Relaxed point defects in Ba2Si5N8 (Pmn21)

Each is one defect in a periodic cell, named by the atoms that it adds and removes. Nearby atoms may have rearranged, and its site needn't be the most stable one. Unless it was free, the lattice is the bulk crystal's, which may come from another functional.

Ba in place of one N atom (Ba17N63Si40, charge +5), loosely relaxed in r2SCAN:
120
Lattice="0 6.9675 -9.3863 0 6.9675 9.3863 11.567 6.9675 0" pbc="T T T"
N 5.77 11.024 -8.432
Si 7.209 11.588 -7.583
N 10.039 13.301 -7.54
N 2.968 8.319 -6.17
N 4.403 10.82 -5.954
N 7.224 10.814 -5.976
N 10.138 10.88 -5.978
Ba 11.562 14.947 -6.033
Ba 5.798 8.005 -5.916
Si 2.961 9.862 -5.554
Si 8.673 9.907 -5.534
Si 5.821 11.174 -4.936
Si 11.565 11.207 -4.93
Ba 2.919 6.105 -4.721
Ba 8.642 13.071 -4.721
N 0.002 5.79 -4.42
N 5.852 12.735 -4.351
Ba 11.557 17.618 -3.98
N 8.68 9.888 -3.764
N 11.564 9.911 -3.752
N 2.956 9.884 -3.719
N 5.828 9.96 -3.69
Si 5.749 6.606 -2.866
N 1.326 7.566 -2.87
Si 7.253 9.315 -2.897
Si 10.11 9.319 -2.915
Si 4.453 9.367 -2.86
Si 11.565 13.459 -2.916
Si 5.816 13.575 -2.865
N 10.237 14.534 -2.88
N 7.114 7.639 -2.819
N 4.362 7.688 -2.737
N 7.205 14.661 -2.732
Si 2.008 8.986 -2.598
Si 9.541 15.945 -2.597
N 11.563 19.313 -1.856
N 5.765 5.576 -1.49
N 5.796 12.543 -1.491
N 11.563 12.497 -1.52
N 1.471 3.107 -1.303
Ba 2.943 5.818 -1.266
N 1.488 9.978 -1.265
N 7.241 10.073 -1.291
N 10.089 10.074 -1.303
Ba 8.623 12.786 -1.264
N 10.069 16.942 -1.266
N 4.325 10.063 -1.215
Ba 2.926 12.928 -1.195
N 7.234 17.032 -1.214
Si 11.564 10.952 -0.872
Si 11.562 17.927 -0.881
Si 5.795 11.014 -0.819
Si 2.906 2.753 -0.285
Si 8.653 9.72 -0.285
Si 8.649 16.687 -0.15
Ba 11.562 7.76 -0.053
Si 2.911 9.721 -0.15
Ba 11.56 14.684 -0.108
Ba 5.778 7.792 0.051
Ba 5.783 14.758 0.053
N 8.653 8.189 0.331
N 2.906 15.156 0.331
N 2.738 8.132 0.377
N 8.82 15.098 0.376
N 2.927 4.021 0.916
N 11.563 10.906 0.917
N 8.633 10.99 0.915
N 11.563 18.027 0.888
N 2.888 10.969 1.023
N 5.789 11.025 0.953
N 8.672 17.935 1.023
Si 1.491 4.372 1.774
Si 4.34 4.606 1.815
Si 8.637 7.337 1.803
Si 10.068 11.341 1.775
Si 1.452 11.639 1.781
Si 4.35 11.59 1.803
Si 7.22 11.573 1.814
N 1.519 13.303 1.846
Si 2.921 14.305 1.803
Si 10.108 18.605 1.781
N 4.159 6.277 1.929
N 7.276 6.292 1.875
Si 2.833 7.314 1.873
N 7.402 13.243 1.931
N 4.284 13.262 1.877
Si 8.727 14.281 1.873
N 1.378 6.157 2.087
N 10.184 13.124 2.089
Ba 11.561 15.635 3.003
Si 11.565 12.866 3.127
N 8.589 8.316 3.218
N 2.782 8.361 3.213
N 8.779 15.328 3.214
N 10.017 10.724 3.35
N 1.539 3.76 3.351
N 4.336 10.816 3.409
N 7.155 10.817 3.43
N 1.422 10.879 3.407
Ba 5.764 8.005 3.473
Si 8.596 9.86 3.833
Si 2.887 9.908 3.852
Si 5.74 11.174 4.449
N 11.565 13.161 4.731
Ba 2.973 6.145 4.762
Ba 8.59 13.109 4.762
N 5.714 12.734 5.034
N 2.88 9.886 5.622
N 8.603 9.885 5.667
N 5.731 9.961 5.695
Si 11.563 13.719 6.397
Si 1.45 9.319 6.472
Si 4.308 9.317 6.489
Si 7.106 9.373 6.527
N 4.45 7.641 6.568
N 1.398 7.647 6.669
N 10.163 14.615 6.668
N 4.318 10.074 8.096
Ba 8.637 12.927 8.188
Si 5.764 11.015 8.569

Ba in place of one N atom (Ba17N63Si40, charge -1), loosely relaxed in r2SCAN:
120
Lattice="0 6.9675 -9.3863 0 6.9675 9.3863 11.567 6.9675 0" pbc="T T T"
N 5.82 11.044 -8.469
Si 2.838 7.354 -7.593
Si 7.244 11.626 -7.617
N 10.067 13.249 -7.503
N 2.818 8.373 -6.196
N 4.376 10.816 -5.989
N 10.149 10.804 -6.006
N 7.216 10.879 -5.992
Ba 5.748 8.01 -5.928
Ba 0.001 7.564 -5.58
Si 8.653 9.912 -5.563
Si 2.876 9.921 -5.549
Si 5.783 11.164 -4.959
Si 0 4.088 -4.936
Ba 2.945 6.108 -4.668
Ba 8.623 13.076 -4.668
N 5.789 12.722 -4.373
N 0.001 5.548 -4.184
N 0 2.825 -3.767
N 2.902 9.874 -3.762
N 8.668 9.87 -3.796
N 0 9.921 -3.735
N 5.791 9.934 -3.723
Si 5.782 6.618 -2.898
N 1.363 7.606 -2.857
Si 1.455 9.293 -2.934
Si 4.342 9.324 -2.92
Si 7.236 9.323 -2.917
Si 10.109 9.275 -2.925
Si 5.785 13.586 -2.898
N 10.205 14.573 -2.857
Si 10.113 16.26 -2.934
Si 0 6.544 -2.8
N 4.41 7.644 -2.839
N 7.155 7.644 -2.81
N 7.158 14.611 -2.839
N 0 12.404 -1.717
N 5.778 5.597 -1.512
N 5.789 12.565 -1.512
N 1.504 3.103 -1.369
N 0 5.616 -1.4
N 10.064 10.071 -1.369
N 1.476 10.035 -1.304
N 4.326 10.115 -1.321
N 7.233 10.077 -1.299
Ba 2.931 12.908 -1.277
N 10.091 17.002 -1.304
N 7.241 17.082 -1.321
Ba 2.872 5.94 -1.22
Ba 8.695 12.908 -1.22
Si 0 10.955 -0.921
Si 5.789 11.027 -0.864
Si 0 4.07 -0.683
Ba 0 0.492 -0.252
Si 2.871 2.816 -0.282
Si 2.922 9.768 -0.284
Si 8.697 9.783 -0.282
Si 8.645 16.735 -0.284
Ba 5.821 7.833 0.001
Ba 0.001 7.85 0.022
Ba 5.746 14.8 0.001
N 3.015 8.219 0.283
N 8.749 8.214 0.316
N 2.819 15.181 0.315
N 8.552 15.186 0.283
N 0 11.039 0.873
N 5.747 11.044 0.917
N 2.964 4.051 0.962
N 2.885 10.99 0.961
N 8.603 11.018 0.962
N 8.682 17.958 0.961
Ba 0 2.619 1.714
Si 1.413 4.812 1.662
Si 10.155 11.779 1.662
Si 4.367 4.631 1.779
N 1.56 6.475 1.817
Si 2.979 7.399 1.772
Si 8.729 7.354 1.794
Si 1.438 11.577 1.766
Si 4.324 11.626 1.769
Si 7.2 11.599 1.779
N 10.007 13.443 1.817
Si 8.589 14.366 1.772
Si 10.13 18.545 1.766
N 4.307 6.316 1.898
N 7.335 6.34 1.857
N 1.501 13.248 1.884
N 4.233 13.308 1.856
N 7.26 13.283 1.899
N 2.982 8.398 3.16
N 8.75 8.372 3.19
N 8.586 15.366 3.16
Ba 0 8.014 3.396
N 1.419 10.803 3.38
N 7.191 10.816 3.397
N 4.351 10.879 3.394
N 1.513 3.983 3.461
Ba 5.819 8.01 3.458
N 10.055 10.951 3.461
Si 2.914 9.912 3.823
Si 8.691 9.921 3.837
Si 0 4.205 4.403
Si 5.785 11.163 4.427
Ba 2.897 6.145 4.642
Ba 8.67 13.112 4.642
N 0 5.792 4.885
N 5.778 12.722 5.013
N 2.899 9.87 5.59
N 8.666 9.874 5.624
N 5.777 9.934 5.663
Si 0 6.572 6.365
N 1.385 7.58 6.533
Si 1.459 9.275 6.461
Si 4.332 9.323 6.469
Si 7.226 9.324 6.467
N 10.183 14.548 6.533
N 4.413 7.644 6.576
N 4.334 10.077 8.087
Ba 8.637 12.908 8.109
Si 5.778 11.027 8.522

Ba in place of one N atom (Ba17N63Si40, charge -3), loosely relaxed in r2SCAN:
120
Lattice="0 6.9675 -9.3863 0 6.9675 9.3863 11.567 6.9675 0" pbc="T T T"
N 5.79 11 -8.471
Si 7.21 11.591 -7.587
N 10.03 13.278 -7.589
Ba 0.044 8.182 -6.198
N 2.989 8.383 -6.193
N 4.403 10.83 -5.99
N 7.202 10.856 -5.958
Ba 5.776 8.021 -5.923
N 10.154 10.858 -5.946
Si 8.684 9.93 -5.564
Si 2.939 9.913 -5.524
Si 0.032 4.191 -4.936
Si 5.792 11.17 -4.929
Ba 2.831 6.192 -4.655
Ba 8.705 13.14 -4.734
N 0.083 5.755 -4.419
N 5.799 12.731 -4.354
N 2.885 9.932 -3.762
N 8.678 9.861 -3.775
N 0.02 2.949 -3.708
N 5.772 9.941 -3.695
Si 10.142 15.497 -3.712
Si 0.02 6.52 -2.899
Si 5.766 6.614 -2.896
Si 4.279 9.333 -2.907
Si 7.22 9.322 -2.915
Si 10.134 9.302 -2.922
Si 1.172 9.487 -2.886
Si 5.734 13.547 -2.853
N 4.401 7.649 -2.822
N 7.142 7.644 -2.835
N 1.276 7.719 -2.84
N 10.073 14.223 -2.59
N 7.057 14.559 -2.592
N 0.207 5.507 -1.531
N 5.763 5.594 -1.505
N 5.692 12.511 -1.489
N 0.09 12.571 -1.457
N 1.492 3.053 -1.277
N 4.327 10.057 -1.267
N 7.241 10.08 -1.304
N 10.122 10.088 -1.313
N 7.322 17.105 -1.329
Ba 2.876 6.013 -1.233
Ba 8.587 12.839 -1.198
Ba 2.89 12.877 -1.208
N 1.526 10.106 -1.117
Si 0.046 4.018 -0.863
Si 5.764 10.989 -0.848
N 10.217 17.117 -0.797
Si 0.091 11.034 -0.663
Si 2.932 2.777 -0.269
Si 8.686 9.759 -0.294
Si 2.93 9.757 -0.191
Si 8.722 16.751 -0.178
Ba 11.501 14.837 -0.145
Ba 0.038 0.831 -0.025
Ba 5.764 7.83 0.016
Ba 5.815 14.794 0.005
N 8.709 8.184 0.201
N 2.948 15.165 0.334
N 8.547 15.164 0.295
N 3.023 8.191 0.35
N 2.933 4.044 0.917
N 0.008 4.062 0.912
N 5.798 11.011 0.935
N 8.661 10.981 0.942
N 2.95 10.981 1.06
N 0.093 11.102 1.093
N 8.647 17.923 1.111
Si 1.482 4.668 1.704
Si 8.655 7.319 1.681
Si 10.107 11.634 1.74
Si 8.667 14.33 1.746
Si 4.36 4.619 1.779
N 1.525 6.344 1.778
N 7.269 6.303 1.755
Si 2.92 7.337 1.808
Si 4.383 11.603 1.823
Si 7.232 11.596 1.783
N 10.055 13.321 1.772
Si 2.961 14.32 1.814
Si 10.14 18.57 1.81
N 4.279 6.291 1.933
Si 1.521 11.625 1.875
N 1.606 13.293 1.908
N 4.332 13.283 1.893
N 7.316 13.272 1.906
N 8.563 8.408 2.915
N 8.691 15.387 3.119
N 2.9 8.359 3.201
N 1.563 3.923 3.278
N 10.05 10.916 3.319
Ba 0.019 8.004 3.354
N 4.375 10.829 3.431
N 7.183 10.85 3.395
Ba 5.833 8 3.451
N 1.478 10.833 3.459
Si 8.627 9.851 3.697
Si 2.918 9.893 3.861
Si 0.163 4.148 4.329
Si 5.789 11.148 4.462
Ba 8.595 13.25 4.591
Ba 2.917 6.115 4.711
N 0.13 5.815 4.919
N 5.781 12.716 5.022
N 8.463 9.331 5.354
N 2.903 9.887 5.637
N 5.765 9.902 5.688
Ba 10.088 11.065 6.33
Si 0.063 6.628 6.462
Si 7.203 9.225 6.487
Si 1.47 9.309 6.484
Si 4.331 9.289 6.481
N 1.42 7.641 6.594
N 4.359 7.609 6.555
N 10.222 14.59 6.553
N 4.357 10.056 8.087
Ba 8.6 12.994 8.242
Si 5.813 11.013 8.506

Ba in place of one N atom (Ba17N63Si40, charge +2, atomic moments summing to 0.5 μB), loosely relaxed in r2SCAN:
120
Lattice="0 6.9675 -9.3863 0 6.9675 9.3863 11.567 6.9675 0" pbc="T T T"
N 5.809 11.023 -8.463
Si 7.237 11.571 -7.573
N 10.06 13.257 -7.517
N 2.901 8.342 -6.228
Ba 0.034 7.965 -5.963
Ba 5.675 8.069 -6.005
N 4.377 10.808 -5.988
N 7.215 10.826 -5.97
N 10.148 10.846 -5.95
Si 2.906 9.872 -5.565
Si 8.688 9.908 -5.569
Si 0.036 4.184 -4.96
Si 5.795 11.148 -4.938
Ba 2.914 6.12 -4.685
Ba 8.679 13.054 -4.665
N 0.103 5.739 -4.412
N 5.818 12.705 -4.371
N 8.682 9.82 -3.782
N 2.887 9.89 -3.776
N 0.021 2.976 -3.709
N 5.788 9.919 -3.703
N 11.544 16.909 -3.706
Si 0.05 6.533 -2.92
Si 5.743 6.611 -2.886
Si 1.454 9.327 -2.896
Si 4.327 9.324 -2.906
Si 7.231 9.306 -2.895
Si 10.144 9.334 -2.912
Si 5.791 13.568 -2.899
N 10.187 14.427 -2.893
Si 10.144 16.059 -2.926
N 4.388 7.649 -2.802
N 7.14 7.622 -2.783
N 1.349 7.653 -2.797
N 7.164 14.584 -2.787
N 0.035 5.53 -1.533
N 5.69 5.588 -1.493
N 5.76 12.542 -1.517
N 1.48 3.107 -1.288
N 1.48 10.088 -1.273
N 4.319 10.084 -1.285
N 7.262 10.076 -1.281
N 10.109 10.059 -1.289
Ba 2.907 12.894 -1.273
Ba 8.678 12.876 -1.262
N 10.157 16.821 -1.274
N 7.278 17.106 -1.327
Ba 2.884 5.926 -1.236
Si 5.79 11.018 -0.858
Si 0.012 4.016 -0.848
Ba 8.181 6.212 -0.737
Si 0.004 10.96 -0.714
Si 2.895 2.758 -0.257
Si 8.666 16.696 -0.273
Si 2.892 9.755 -0.247
Si 8.691 9.792 -0.23
Ba 11.549 7.663 -0.091
Ba 0.032 7.739 -0.035
Ba 5.773 14.762 -0.015
Ba 5.594 7.922 0.06
N 8.593 15.123 0.222
N 2.894 8.192 0.33
N 2.851 15.127 0.295
N 8.736 8.295 0.461
N 0.001 4.052 0.93
N 5.802 11.019 0.925
N 2.915 3.993 0.975
N 0.021 10.887 1.05
N 2.91 10.967 0.994
N 8.684 11.033 0.982
N 8.693 17.919 0.987
Si 8.667 14.326 1.697
Si 1.463 4.612 1.756
Si 4.357 4.617 1.778
Si 2.898 7.325 1.808
Si 1.47 11.555 1.816
Si 4.358 11.589 1.781
Si 7.233 11.61 1.782
Si 10.133 11.635 1.775
N 1.505 13.238 1.836
N 10.05 13.314 1.815
Si 2.876 14.273 1.77
Si 10.137 18.538 1.809
N 1.533 6.289 1.862
N 4.277 6.298 1.884
N 7.334 6.305 1.879
Si 8.714 7.364 1.892
N 4.264 13.266 1.854
N 7.292 13.296 1.884
N 8.694 15.418 3.031
N 2.919 8.356 3.189
Ba 0.02 8.07 3.323
N 8.71 8.352 3.261
N 1.457 3.824 3.361
N 1.465 10.808 3.419
N 4.391 10.825 3.392
N 7.242 10.859 3.421
N 10.14 10.894 3.428
Ba 5.809 7.988 3.488
Si 2.933 9.894 3.835
Si 8.698 9.908 3.85
Si 0.073 4.176 4.355
Si 5.792 11.161 4.443
Ba 8.369 13.37 4.451
Ba 2.985 6.105 4.66
N 0.147 5.773 4.914
N 5.763 12.732 5.013
N 8.708 9.745 5.624
N 2.95 9.972 5.617
N 5.812 9.933 5.679
Si 0.2 6.821 6.266
N 4.427 7.636 6.53
N 1.557 7.739 6.457
Si 4.357 9.316 6.47
Si 7.237 9.284 6.483
Si 1.511 9.422 6.458
N 10.282 14.602 6.543
Ba 9.793 11.901 6.597
N 4.333 10.042 8.104
Si 5.764 11.002 8.52

Ba in place of one N atom (Ba17N63Si40, charge +4, atomic moments summing to 0.6 μB), loosely relaxed in r2SCAN:
120
Lattice="0 6.9675 -9.3863 0 6.9675 9.3863 11.567 6.9675 0" pbc="T T T"
N 5.762 11.013 -8.433
Si 7.202 11.583 -7.589
N 10.037 13.302 -7.538
N 3.022 8.272 -6.146
N 4.43 10.803 -5.959
N 7.231 10.825 -5.975
N 10.14 10.884 -5.98
Ba 11.563 14.961 -6.033
Ba 5.815 7.987 -5.911
Si 3.008 9.824 -5.556
Si 8.673 9.911 -5.536
Si 5.826 11.164 -4.935
Si 11.564 11.215 -4.931
Ba 2.923 6.096 -4.701
Ba 8.638 13.065 -4.701
N 11.564 12.766 -4.414
N 5.84 12.722 -4.345
Ba 11.563 17.66 -4.054
N 8.682 9.893 -3.766
N 2.98 9.866 -3.716
N 5.837 9.947 -3.688
N 11.564 9.926 -3.746
Si 5.76 6.599 -2.862
N 1.327 7.577 -2.867
Si 4.461 9.348 -2.854
Si 7.261 9.31 -2.892
Si 10.109 9.328 -2.912
Si 11.564 13.469 -2.908
Si 5.8 13.567 -2.862
N 10.234 14.545 -2.868
N 7.129 7.632 -2.817
N 4.38 7.671 -2.73
N 7.181 14.638 -2.729
Si 1.987 9.011 -2.61
Si 9.573 15.98 -2.61
N 11.564 19.329 -1.876
N 5.774 5.57 -1.485
N 5.786 12.538 -1.485
N 11.563 12.504 -1.514
N 1.473 3.115 -1.306
N 1.488 9.996 -1.27
N 7.249 10.072 -1.285
N 10.087 10.082 -1.306
N 10.073 16.964 -1.269
Ba 2.936 5.831 -1.242
N 4.333 10.06 -1.219
Ba 8.624 12.798 -1.242
Ba 2.915 12.938 -1.202
N 7.227 17.027 -1.219
Si 11.563 10.954 -0.864
Si 11.564 17.948 -0.897
Si 5.8 11.009 -0.817
Si 2.895 2.768 -0.264
Si 8.665 9.735 -0.264
Si 2.919 9.727 -0.16
Si 8.641 16.694 -0.16
Ba 11.563 7.768 -0.07
Ba 11.564 14.692 -0.092
Ba 5.778 7.794 0.049
Ba 5.782 14.761 0.049
N 8.662 8.197 0.344
N 2.897 15.165 0.344
N 2.763 8.143 0.362
N 8.797 15.11 0.362
N 2.903 4.035 0.932
N 11.563 10.882 0.904
N 8.656 11.002 0.932
N 11.564 18.038 0.879
N 2.889 10.969 1.019
N 5.797 11.013 0.953
N 8.671 17.936 1.019
Si 1.448 4.394 1.828
Si 4.327 4.602 1.814
N 7.267 6.284 1.848
Si 8.627 7.328 1.808
Si 10.112 11.361 1.827
Si 1.452 11.638 1.779
Si 4.358 11.583 1.798
Si 7.233 11.569 1.814
N 1.523 13.302 1.849
N 4.293 13.252 1.847
Si 2.933 14.296 1.808
Si 10.108 18.605 1.779
N 4.169 6.279 1.931
Si 2.836 7.319 1.862
N 7.39 13.246 1.931
Si 8.724 14.287 1.862
N 1.408 6.213 2.062
N 10.152 13.18 2.061
Si 11.563 12.836 3.073
Ba 11.563 15.607 3.057
N 8.538 8.271 3.24
N 2.8 8.371 3.205
N 8.76 15.339 3.205
N 1.621 3.709 3.368
N 9.939 10.676 3.368
N 4.329 10.825 3.411
N 7.13 10.803 3.428
N 1.42 10.884 3.407
Ba 5.744 7.988 3.475
Si 8.552 9.824 3.831
Si 2.887 9.911 3.85
Si 5.734 11.164 4.452
Ba 2.953 6.126 4.742
Ba 8.607 13.093 4.742
N 11.563 13.207 4.697
N 5.72 12.722 5.042
N 2.879 9.893 5.621
N 5.724 9.947 5.699
N 8.58 9.866 5.671
Si 11.564 13.736 6.363
Si 1.451 9.328 6.474
Si 4.299 9.31 6.494
Si 7.1 9.348 6.532
N 4.432 7.632 6.569
N 1.398 7.658 6.667
N 10.163 14.625 6.667
N 4.311 10.072 8.102
Ba 8.645 12.938 8.184
Si 5.76 11.009 8.569

Ba in place of one N atom (Ba17N63Si40, charge -2, atomic moments summing to 0.5 μB), loosely relaxed in r2SCAN:
120
Lattice="0 6.9675 -9.3863 0 6.9675 9.3863 11.567 6.9675 0" pbc="T T T"
N 5.794 11.002 -8.47
Si 7.214 11.59 -7.585
N 10.04 13.277 -7.606
Ba 0.051 8.157 -6.18
N 2.988 8.38 -6.201
N 4.4 10.84 -5.991
N 7.205 10.856 -5.956
N 10.153 10.858 -5.95
Ba 5.768 8.017 -5.93
Si 8.684 9.929 -5.562
Si 2.947 9.91 -5.536
Si 0.031 4.188 -4.939
Si 5.793 11.171 -4.928
Ba 2.839 6.179 -4.669
Ba 8.704 13.145 -4.724
N 0.075 5.754 -4.424
N 5.801 12.73 -4.352
N 2.882 9.919 -3.77
N 8.676 9.86 -3.773
N 0.016 2.95 -3.708
N 5.77 9.937 -3.697
Si 10.156 15.513 -3.658
Si 0.013 6.508 -2.902
Si 5.765 6.613 -2.893
N 1.267 7.717 -2.867
Si 4.286 9.325 -2.912
Si 7.219 9.327 -2.91
Si 10.131 9.307 -2.916
Si 1.219 9.457 -2.942
Si 5.735 13.546 -2.852
N 4.394 7.642 -2.831
N 7.137 7.648 -2.82
N 10.069 14.212 -2.578
N 7.063 14.554 -2.594
N 0.215 5.508 -1.529
N 5.766 5.595 -1.502
N 5.687 12.512 -1.487
N 0.081 12.551 -1.491
N 1.492 3.056 -1.275
N 4.32 10.054 -1.278
N 7.245 10.091 -1.3
N 10.12 10.093 -1.306
N 7.321 17.106 -1.33
Ba 2.883 6.002 -1.232
N 1.5 10.115 -1.194
Ba 8.582 12.84 -1.183
Ba 2.896 12.894 -1.207
Ba 8.576 6.048 -1.106
Si 0.047 4.018 -0.858
Si 5.76 10.989 -0.848
N 10.21 17.125 -0.838
Si 0.079 11.04 -0.665
Si 2.931 2.776 -0.268
Si 8.686 9.765 -0.282
Si 2.906 9.759 -0.227
Ba 11.494 14.823 -0.151
Si 8.72 16.748 -0.186
Ba 0.04 0.825 -0.039
Ba 5.745 7.836 0.012
Ba 5.814 14.793 0.004
N 8.695 8.195 0.223
N 2.969 8.198 0.332
N 2.939 15.163 0.332
N 8.568 15.162 0.299
N 2.933 4.041 0.924
N 0.013 4.053 0.92
N 5.803 11.006 0.935
N 2.94 10.976 1.034
N 8.675 10.972 0.974
N 0.092 11.091 1.083
N 8.65 17.92 1.104
Si 1.484 4.664 1.706
Si 8.663 7.321 1.695
Si 4.363 4.627 1.773
N 1.523 6.338 1.794
N 7.278 6.303 1.765
Si 2.91 7.341 1.796
Si 4.378 11.594 1.81
Si 7.235 11.593 1.79
Si 10.125 11.621 1.766
N 10.057 13.306 1.793
Si 2.959 14.314 1.808
Si 8.673 14.323 1.75
Si 10.14 18.567 1.807
N 4.278 6.302 1.903
Si 1.522 11.619 1.869
N 1.602 13.287 1.909
N 4.327 13.275 1.882
N 7.317 13.271 1.903
N 8.602 8.395 2.948
N 8.696 15.384 3.122
N 2.91 8.361 3.19
N 1.556 3.912 3.289
Ba 0.025 8.018 3.346
N 4.379 10.829 3.425
N 7.201 10.846 3.401
N 10.108 10.887 3.364
Ba 5.832 7.993 3.46
N 1.477 10.828 3.453
Si 8.642 9.843 3.718
Si 2.921 9.892 3.857
Si 0.193 4.196 4.349
Si 5.794 11.144 4.462
Ba 8.573 13.277 4.603
Ba 2.931 6.139 4.701
N 0.117 5.833 4.928
N 5.795 12.712 5.026
N 8.47 9.355 5.381
N 2.904 9.889 5.635
N 5.765 9.9 5.689
Ba 10.006 11.116 6.312
Si 0.062 6.648 6.466
Si 7.195 9.221 6.495
Si 1.47 9.317 6.482
Si 4.33 9.29 6.481
N 1.421 7.648 6.595
N 4.361 7.61 6.553
N 10.215 14.593 6.572
N 4.356 10.057 8.089
Si 5.813 11.014 8.508

Si in place of one N atom (Ba16N63Si41, charge +1), relaxed in r2SCAN:
120
Lattice="0 6.9675 -9.3863 0 6.9675 9.3863 11.567 6.9675 0" pbc="T T T"
N 5.788 11.018 -8.45
Si 7.214 11.603 -7.576
N 10.066 13.296 -7.509
N 2.855 8.383 -6.204
N 4.376 10.803 -5.98
N 7.214 10.821 -5.97
N 10.141 10.821 -5.996
Ba 5.769 7.991 -5.913
Ba -0.001 8.056 -5.888
Si 8.674 9.875 -5.559
Si 2.904 9.913 -5.545
Si 11.566 11.135 -4.956
Si 5.794 11.141 -4.936
Ba 2.906 6.124 -4.695
Ba 8.66 13.091 -4.694
N -0.001 5.732 -4.41
N 5.787 12.699 -4.36
N 8.694 9.832 -3.777
N 2.994 9.874 -3.756
N 11.565 9.85 -3.75
N 5.828 9.913 -3.703
Si 11.566 17.659 -3.314
Si 5.789 6.588 -2.884
N 1.38 7.615 -2.875
Si 4.4 9.303 -2.895
Si 7.255 9.287 -2.907
Si 10.12 9.267 -2.914
Si 5.775 13.555 -2.884
Si 11.566 13.555 -2.947
N 10.185 14.583 -2.876
N 4.427 7.625 -2.803
N 7.173 7.607 -2.806
Si 1.613 9.28 -2.809
N 7.136 14.592 -2.804
Si 9.95 16.248 -2.809
N -0.001 12.063 -2.087
N 11.564 12.518 -1.577
N 5.787 5.567 -1.496
N 5.776 12.534 -1.496
N 1.461 3.088 -1.316
Ba 2.911 5.937 -1.25
N 4.347 10.068 -1.273
N 7.255 10.061 -1.299
N 10.103 10.055 -1.316
Ba 8.651 12.903 -1.251
N 7.217 17.036 -1.273
Ba 2.924 12.868 -1.231
N 1.528 9.976 -1.136
N 10.037 16.944 -1.136
Si 11.565 10.99 -0.91
Si -0.001 10.838 -0.803
Si 5.797 10.998 -0.847
Si 2.89 2.766 -0.28
Si 8.674 9.734 -0.28
Si 2.973 9.726 -0.179
Si 8.591 16.694 -0.179
Ba -0.001 7.706 -0.087
Ba 5.806 7.789 0.023
Ba 11.565 7.776 -0.043
Ba 5.757 14.754 0.021
N 3.032 8.16 0.333
N 8.699 8.178 0.307
N 2.865 15.146 0.308
N 8.531 15.128 0.333
N 2.924 4.007 0.934
N 5.776 11.018 0.937
N 8.639 10.974 0.934
N 11.565 11.012 0.866
N -0.001 11.115 0.904
N 2.908 10.982 1.022
N 8.657 17.95 1.022
Si 1.473 4.639 1.673
N 1.522 6.316 1.72
Si 10.091 11.606 1.673
N 10.041 13.283 1.72
Si 4.351 4.601 1.794
Si 2.924 7.306 1.79
Si 8.691 7.352 1.8
Si 1.461 11.623 1.798
Si 4.35 11.603 1.811
Si 7.213 11.568 1.794
Si 2.875 14.319 1.801
Si 8.639 14.274 1.79
Si 10.104 18.59 1.798
N 7.318 6.315 1.901
N 1.499 13.296 1.878
N 4.248 13.283 1.901
N 4.274 6.269 1.952
N 7.29 13.236 1.953
Ba -0.001 8.181 3.156
N 2.876 8.343 3.17
N 8.712 8.382 3.182
N 8.689 15.311 3.17
N 1.468 3.94 3.298
N 10.096 10.908 3.298
N 1.423 10.821 3.391
N 4.35 10.821 3.416
N 7.188 10.803 3.407
Ba 5.794 7.992 3.471
Si 2.89 9.875 3.827
Si 8.66 9.913 3.842
Si 11.566 11.481 4.1
Si 5.77 11.141 4.45
N -0.001 6.112 4.674
Ba 2.931 6.149 4.689
Ba 8.634 13.115 4.69
N 5.777 12.699 5.026
N 2.869 9.832 5.609
N 8.569 9.873 5.631
N 5.736 9.913 5.684
Si 11.566 13.626 6.296
Si 1.444 9.268 6.473
Si 4.309 9.286 6.479
Si 7.163 9.303 6.492
N 4.391 7.606 6.58
N 1.37 7.58 6.679
N 10.193 14.547 6.679
N 4.309 10.06 8.087
Ba 8.643 12.867 8.154
Si 5.767 10.999 8.538
